Relaxed structures: In0.0625Al0.1875Ga0.75P/Al0.125Ga0.875P0.75Sb0.25 on GaAs(001)

Each layer is strained to the substrate's lattice, and an alloy is one quasirandom cell.

A superlattice of the two layers (Al9Ga37In2P43Sb5), relaxed in r2SCAN:
96
Lattice="7.9917 0 0 0 7.9917 0 0 0 32.5703" pbc="T T T"
In 7.988 0.009 0.607
Ga 0.005 3.985 0.626
Ga 3.994 0.137 0.692
Ga 3.991 3.87 0.699
P 1.984 3.969 1.999
P 6.01 3.972 1.995
P 2.071 0.031 2.061
P 5.915 0.029 2.069
Ga 2.02 5.985 3.318
Al 5.973 5.983 3.313
Ga 1.988 2.01 3.372
Al 6.001 2.014 3.362
P 0.001 5.997 4.621
P 3.996 2.012 4.664
P 7.99 1.998 4.681
P 3.996 5.984 4.65
Ga 0.002 4.01 5.976
Ga 3.992 4.001 5.97
Ga 0.002 7.982 5.98
Ga 3.994 7.99 5.974
P 2.012 4.002 7.283
P 5.978 4.002 7.282
P 1.999 7.988 7.305
P 5.992 7.988 7.306
Ga 2.011 2.013 8.609
Al 5.979 2.014 8.606
Ga 2.011 5.981 8.614
Ga 5.977 5.98 8.611
P 7.989 2.09 9.88
P 7.989 5.907 9.886
P 3.995 1.996 9.955
P 3.995 5.996 9.957
In 7.986 0.002 11.308
Ga 0.001 3.998 11.282
Ga 3.996 3.999 11.282
Ga 3.991 7.988 11.295
P 2.003 4.001 12.609
P 5.99 3.999 12.621
P 2.096 7.986 12.707
P 5.885 7.987 12.72
Ga 2.033 2.023 13.958
Al 5.963 2.02 13.965
Ga 2.02 5.966 13.982
Al 5.974 5.969 13.985
P 0.008 2.004 15.222
P 3.992 2.024 15.32
P 0.005 5.982 15.283
P 3.993 5.964 15.328
Ga 0.018 0.031 16.559
Ga 0.003 3.958 16.592
Al 3.979 7.99 16.604
Ga 3.99 3.994 16.665
P 1.98 0.022 17.933
P 6.013 0.024 17.86
P 6.017 3.967 17.944
P 1.971 3.967 17.959
Ga 1.875 5.993 19.212
Ga 6.106 6.029 19.154
Al 1.999 1.989 19.324
Ga 5.994 1.954 19.275
P 7.967 1.972 20.601
P 7.959 6.021 20.594
P 4.025 1.958 20.672
Sb 4.018 6.004 20.673
Ga 7.886 3.994 21.859
Ga 7.98 0.008 21.977
Ga 4.159 3.845 22.084
Ga 4.002 0.115 22.187
P 1.916 0.032 23.417
P 6.072 0.021 23.415
Sb 1.946 3.984 23.427
P 6.103 3.97 23.413
Ga 6.132 6.001 24.737
Ga 6.16 1.99 24.765
Ga 1.826 1.865 24.889
Ga 1.852 6.147 24.856
Sb 4.022 1.947 26.265
P 7.955 1.968 26.288
Sb 4.023 6.045 26.265
P 7.958 6.025 26.275
Ga 7.984 3.977 27.598
Ga 7.941 0.02 27.657
Ga 3.986 3.997 27.808
Al 4.018 7.989 27.964
P 1.939 3.974 29.025
P 6.035 3.976 29.028
P 1.904 0.018 29.088
P 6.07 0.017 29.151
Ga 1.846 5.965 30.33
Al 1.968 2.023 30.434
Ga 6.136 5.951 30.355
Ga 6.018 2.039 30.46
P 3.987 2.01 31.793
P 0.005 2.107 31.768
P 0.003 5.887 31.776
Sb 3.985 5.992 31.793
